Relaxed structures: CuZn(110) on MoN-ended MoN(11−20) (δ-MoN structure)

The metal film is strained to fit the substrate, and the learned potential PET-MAD placed it. DFT then relaxed the substrate's upper half and the film's two nearest planes, with the rest of the film rigid.

The interface (40 Cu, 48 Mo, 48 N and 40 Zn atoms), relaxed in r2SCAN+rVV10:
176
Lattice="0 5.6299 0 -19.8265 0 0 0 0 27.8576" pbc="T T F"
N -17.503 1.477 5.5
N -7.59 1.477 5.5
N -12.237 4.293 5.5
N -2.324 4.293 5.5
Mo -17.33 0.028 6.699
Mo -12.353 0.037 6.731
Mo -7.416 0.028 6.699
Mo -2.439 0.037 6.731
N -13.862 1.352 6.703
N -3.948 1.352 6.703
Mo -12.409 2.845 6.699
Mo -2.496 2.845 6.699
Mo -17.388 2.851 6.731
Mo -7.475 2.851 6.731
N -15.878 4.165 6.704
N -5.965 4.165 6.704
N -10.904 1.43 6.777
N -0.991 1.43 6.777
N -18.835 4.245 6.776
N -8.922 4.245 6.776
Mo -19.787 0.001 8.04
Mo -9.874 0.001 8.04
Mo -14.703 2.734 7.994
Mo -4.79 2.734 7.994
Mo -9.953 2.817 8.04
Mo -0.04 2.817 8.04
Mo -15.037 5.549 7.994
Mo -5.123 5.549 7.994
N -16.553 1.51 8.051
N -6.64 1.51 8.051
N -13.186 4.325 8.051
N -3.273 4.325 8.051
Mo -12.46 2.806 9.38
Mo -2.546 2.806 9.38
Mo -17.28 5.621 9.38
Mo -7.367 5.621 9.38
N -19.001 1.361 9.497
N -14.044 1.361 9.498
N -9.088 1.361 9.497
N -4.131 1.361 9.498
N -15.696 4.176 9.498
N -10.739 4.176 9.497
N -5.782 4.176 9.498
N -0.826 4.176 9.497
Mo -17.416 2.806 9.615
Mo -7.503 2.806 9.615
Mo -12.324 5.621 9.615
Mo -2.41 5.621 9.615
Mo -14.805 0 10.921
Mo -4.899 0.003 10.91
N -16.53 1.318 10.915
N -6.624 1.316 10.909
N -11.571 1.534 10.894
N -1.646 1.533 10.866
Mo -19.722 2.813 10.877
Mo -14.944 2.817 10.922
Mo -9.812 2.81 10.889
Mo -5.029 2.816 10.899
N -13.211 4.128 10.92
N -3.312 4.127 10.88
N -18.162 4.347 10.898
N -8.26 4.338 10.886
Mo -10.014 5.627 10.889
Mo -0.087 5.628 10.882
Mo -12.365 0.006 12.24
Mo -2.451 5.623 12.201
N -4.108 1.381 12.324
Mo -17.372 2.81 12.261
Mo -7.476 2.817 12.267
N -0.825 4.21 12.321
N -19.008 1.41 12.356
N -14.02 1.378 12.365
N -9.096 1.411 12.371
N -15.718 4.191 12.379
N -10.741 4.227 12.361
N -5.807 4.182 12.352
Mo -12.407 2.815 12.544
Mo -2.473 2.797 12.494
Mo -7.434 5.613 12.532
Mo -17.34 5.628 12.561
Mo -5.062 0.013 13.636
N -1.583 1.291 13.581
N -16.438 1.538 13.644
N -6.511 1.49 13.644
N -8.352 4.137 13.632
N -3.384 4.327 13.55
Mo -14.988 0.018 13.675
N -11.493 1.293 13.686
Mo -14.74 2.818 13.687
Mo -10.038 2.794 13.707
Mo -4.818 2.83 13.675
Mo -0.112 2.781 13.708
N -18.278 4.136 13.679
N -13.282 4.384 13.682
Mo -19.743 5.599 13.672
Mo -9.819 5.594 13.701
Cu -2.636 1.383 15.217
Cu -2.484 4.048 15.233
Zn -12.465 5.507 15.37
Zn -12.444 2.71 15.47
Cu -6.403 1.358 15.635
Cu -18.511 4.123 15.696
Cu -6.304 4.15 15.721
Cu -18.625 1.305 15.815
Zn -16.519 2.647 15.872
Cu -14.39 1.341 16.034
Zn -8.429 2.741 15.993
Cu -10.503 4.138 16.022
Zn -16.496 5.552 16.017
Cu -10.387 1.291 16.085
Cu -14.568 4.103 16.11
Zn -8.401 5.527 16.071
Zn -0.759 5.5 16.214
Zn -4.365 5.562 16.225
Zn -4.379 2.709 16.282
Zn -0.72 2.743 16.281
Cu -12.428 1.264 17.665
Cu -12.493 4.163 17.662
Zn -6.521 2.709 17.915
Zn -6.537 5.559 17.931
Zn -18.408 2.741 17.959
Zn -18.378 5.512 17.963
Zn -2.555 5.538 18.034
Cu -16.419 1.347 18.093
Zn -2.549 2.722 18.06
Cu -8.504 4.108 18.142
Cu -8.528 1.337 18.213
Zn -14.365 2.694 18.185
Zn -10.552 2.742 18.156
Cu -16.392 4.093 18.157
Zn -10.509 5.51 18.174
Zn -14.419 5.559 18.168
Cu -4.555 1.309 18.305
Cu -0.538 1.294 18.266
Cu -4.564 4.145 18.281
Cu -0.551 4.145 18.307
Cu -18.42 1.315 20.25
Cu -14.454 1.315 20.25
Cu -10.489 1.315 20.25
Cu -6.524 1.315 20.25
Cu -2.558 1.315 20.25
Zn -16.437 2.722 20.25
Zn -12.472 2.722 20.25
Zn -8.506 2.722 20.25
Zn -4.541 2.722 20.25
Zn -0.576 2.722 20.25
Cu -18.42 4.13 20.25
Cu -14.454 4.13 20.25
Cu -10.489 4.13 20.25
Cu -6.524 4.13 20.25
Cu -2.558 4.13 20.25
Zn -16.437 5.537 20.25
Zn -12.472 5.537 20.25
Zn -8.506 5.537 20.25
Zn -4.541 5.537 20.25
Zn -0.576 5.537 20.25
Cu -16.437 1.315 22.305
Cu -12.472 1.315 22.305
Cu -8.506 1.315 22.305
Cu -4.541 1.315 22.305
Cu -0.576 1.315 22.305
Zn -18.42 2.722 22.305
Zn -14.454 2.722 22.305
Zn -10.489 2.722 22.305
Zn -6.524 2.722 22.305
Zn -2.558 2.722 22.305
Cu -16.437 4.13 22.305
Cu -12.472 4.13 22.305
Cu -8.506 4.13 22.305
Cu -4.541 4.13 22.305
Cu -0.576 4.13 22.305
Zn -18.42 5.537 22.305
Zn -14.454 5.537 22.305
Zn -10.489 5.537 22.305
Zn -6.524 5.537 22.305
Zn -2.558 5.537 22.305

The substrate's slab alone (48 Mo and 48 N atoms), relaxed in r2SCAN+rVV10:
96
Lattice="0 5.6299 0 -19.8265 0 0 0 0 27.8576" pbc="T T F"
N -17.503 1.477 5.5
N -7.59 1.477 5.5
N -12.237 4.293 5.5
N -2.324 4.293 5.5
Mo -17.33 0.028 6.699
Mo -12.353 0.037 6.731
Mo -7.416 0.028 6.699
Mo -2.439 0.037 6.731
N -13.862 1.352 6.703
N -3.948 1.352 6.703
Mo -12.409 2.845 6.699
Mo -2.496 2.845 6.699
Mo -17.388 2.851 6.731
Mo -7.475 2.851 6.731
N -15.878 4.165 6.704
N -5.965 4.165 6.704
N -10.904 1.43 6.777
N -0.991 1.43 6.777
N -18.835 4.245 6.776
N -8.922 4.245 6.776
Mo -19.787 0.001 8.04
Mo -9.874 0.001 8.04
Mo -14.703 2.734 7.994
Mo -4.79 2.734 7.994
Mo -9.953 2.817 8.04
Mo -0.04 2.817 8.04
Mo -15.037 5.549 7.994
Mo -5.123 5.549 7.994
N -16.553 1.51 8.051
N -6.64 1.51 8.051
N -13.186 4.325 8.051
N -3.273 4.325 8.051
Mo -12.46 2.806 9.38
Mo -2.546 2.806 9.38
Mo -17.28 5.621 9.38
Mo -7.367 5.621 9.38
N -19.001 1.361 9.497
N -14.044 1.361 9.498
N -9.088 1.361 9.497
N -4.131 1.361 9.498
N -15.696 4.176 9.498
N -10.739 4.176 9.497
N -5.782 4.176 9.498
N -0.826 4.176 9.497
Mo -17.416 2.806 9.615
Mo -7.503 2.806 9.615
Mo -12.324 5.621 9.615
Mo -2.41 5.621 9.615
Mo -14.903 0.021 10.922
Mo -10.005 0.043 10.878
Mo -4.99 0.021 10.922
Mo -0.092 0.043 10.878
N -16.529 1.375 10.907
N -6.616 1.375 10.907
N -11.575 1.542 10.905
N -1.662 1.542 10.905
Mo -14.837 2.836 10.922
Mo -4.924 2.836 10.922
Mo -19.734 2.857 10.878
Mo -9.821 2.857 10.878
N -13.211 4.19 10.907
N -3.297 4.19 10.907
N -18.164 4.356 10.905
N -8.251 4.356 10.905
Mo -12.354 0.016 12.327
Mo -2.44 0.016 12.327
N -18.977 1.332 12.337
N -9.064 1.332 12.337
N -13.99 1.37 12.326
N -4.076 1.37 12.326
Mo -17.386 2.832 12.328
Mo -7.473 2.832 12.328
N -10.762 4.147 12.337
N -0.849 4.147 12.337
N -15.75 4.185 12.326
N -5.837 4.185 12.326
Mo -17.313 0.002 12.539
Mo -7.399 0.002 12.539
Mo -12.427 2.817 12.539
Mo -2.514 2.817 12.539
Mo -15.002 0.071 13.541
Mo -10.074 0.098 13.528
Mo -5.089 0.071 13.541
Mo -0.161 0.098 13.528
Mo -19.665 2.912 13.529
Mo -14.738 2.886 13.541
Mo -9.752 2.912 13.529
Mo -4.824 2.886 13.541
N -16.406 1.493 13.673
N -11.453 1.488 13.708
N -6.493 1.493 13.673
N -1.54 1.488 13.708
N -18.287 4.304 13.708
N -13.333 4.308 13.673
N -8.373 4.304 13.708
N -3.42 4.308 13.673

The strained film alone (40 Cu and 40 Zn atoms), relaxed in r2SCAN+rVV10:
80
Lattice="0 5.6299 0 -19.8265 0 0 0 0 27.8576" pbc="T T F"
Zn -16.692 0.636 15.625
Zn -12.726 0.636 15.625
Zn -8.761 0.636 15.625
Zn -4.796 0.636 15.625
Zn -0.831 0.636 15.625
Zn -16.692 3.451 15.625
Zn -12.726 3.451 15.625
Zn -8.761 3.451 15.625
Zn -4.796 3.451 15.625
Zn -0.831 3.451 15.625
Cu -18.674 2.043 15.912
Cu -14.709 2.043 15.912
Cu -10.744 2.043 15.912
Cu -6.779 2.043 15.912
Cu -2.813 2.043 15.912
Cu -18.674 4.858 15.912
Cu -14.709 4.858 15.912
Cu -10.744 4.858 15.912
Cu -6.779 4.858 15.912
Cu -2.813 4.858 15.912
Cu -16.689 2.044 17.838
Cu -12.723 2.044 17.838
Cu -8.758 2.044 17.838
Cu -4.793 2.044 17.838
Cu -0.827 2.044 17.838
Cu -16.689 4.859 17.838
Cu -12.723 4.859 17.838
Cu -8.758 4.859 17.838
Cu -4.793 4.859 17.838
Cu -0.827 4.859 17.838
Zn -18.671 0.636 17.959
Zn -14.706 0.636 17.959
Zn -10.741 0.636 17.959
Zn -6.775 0.636 17.959
Zn -2.81 0.636 17.959
Zn -18.671 3.451 17.959
Zn -14.706 3.451 17.959
Zn -10.741 3.451 17.959
Zn -6.775 3.451 17.959
Zn -2.81 3.451 17.959
Zn -16.683 0.637 20.021
Zn -12.718 0.637 20.021
Zn -8.753 0.637 20.021
Zn -4.787 0.637 20.021
Zn -0.822 0.637 20.021
Cu -18.666 2.045 20.021
Cu -14.701 2.045 20.021
Cu -10.735 2.045 20.021
Cu -6.77 2.045 20.021
Cu -2.805 2.045 20.021
Zn -16.683 3.452 20.021
Zn -12.718 3.452 20.021
Zn -8.753 3.452 20.021
Zn -4.787 3.452 20.021
Zn -0.822 3.452 20.021
Cu -18.666 4.86 20.021
Cu -14.701 4.86 20.021
Cu -10.735 4.86 20.021
Cu -6.77 4.86 20.021
Cu -2.805 4.86 20.021
Zn -18.666 0.637 22.076
Zn -14.701 0.637 22.076
Zn -10.735 0.637 22.076
Zn -6.77 0.637 22.076
Zn -2.805 0.637 22.076
Cu -16.683 2.045 22.076
Cu -12.718 2.045 22.076
Cu -8.753 2.045 22.076
Cu -4.787 2.045 22.076
Cu -0.822 2.045 22.076
Zn -18.666 3.452 22.076
Zn -14.701 3.452 22.076
Zn -10.735 3.452 22.076
Zn -6.77 3.452 22.076
Zn -2.805 3.452 22.076
Cu -16.683 4.86 22.076
Cu -12.718 4.86 22.076
Cu -8.753 4.86 22.076
Cu -4.787 4.86 22.076
Cu -0.822 4.86 22.076
